Relaxed structures: Li2PbNAs

Biaxial strain was applied to Li2PbNAs in the (001) plane. Positive strain is tensile. Indices refer to the conventional cell of the ordered crystal (P4/mmm). The atoms and the rest of the lattice relaxed, so that the only stress is the imposed one.

Li2PbNAs (P4/mmm), -1% biaxial strain in the (001) plane, relaxed in PBE (VASP):
{"group": "P4/mmm", "cell": {"a": 4.124, "c": 4.756}, "sites": [["As", "1b", 0, 0, 0.5], ["Li", "2f", 0, 0.5, 0], ["N", "1c", 0.5, 0.5, 0], ["Pb", "1d", 0.5, 0.5, 0.5]]}

Li2PbNAs (P4/mmm), -0.5% biaxial strain in the (001) plane, relaxed in PBE (VASP):
{"group": "P4/mmm", "cell": {"a": 4.145, "c": 4.745}, "sites": [["As", "1b", 0, 0, 0.5], ["Li", "2f", 0, 0.5, 0], ["N", "1c", 0.5, 0.5, 0], ["Pb", "1d", 0.5, 0.5, 0.5]]}

Li2PbNAs (P4/mmm), +0.5% biaxial strain in the (001) plane, relaxed in PBE (VASP):
{"group": "P4/mmm", "cell": {"a": 4.187, "c": 4.722}, "sites": [["As", "1b", 0, 0, 0.5], ["Li", "2f", 0, 0.5, 0], ["N", "1c", 0.5, 0.5, 0], ["Pb", "1d", 0.5, 0.5, 0.5]]}

Li2PbNAs (P4/mmm), +1% biaxial strain in the (001) plane, relaxed in PBE (VASP):
{"group": "P4/mmm", "cell": {"a": 4.208, "c": 4.711}, "sites": [["As", "1b", 0, 0, 0.5], ["Li", "2f", 0, 0.5, 0], ["N", "1c", 0.5, 0.5, 0], ["Pb", "1d", 0.5, 0.5, 0.5]]}

Li2PbNAs (P4/mmm), +1% biaxial strain in the (001) plane, other dimensions held, relaxed in PBE (VASP):
{"group": "P4/mmm", "cell": {"a": 4.208, "c": 4.733}, "sites": [["As", "1b", 0, 0, 0.5], ["Li", "2f", 0, 0.5, 0], ["N", "1c", 0.5, 0.5, 0], ["Pb", "1d", 0.5, 0.5, 0.5]]}
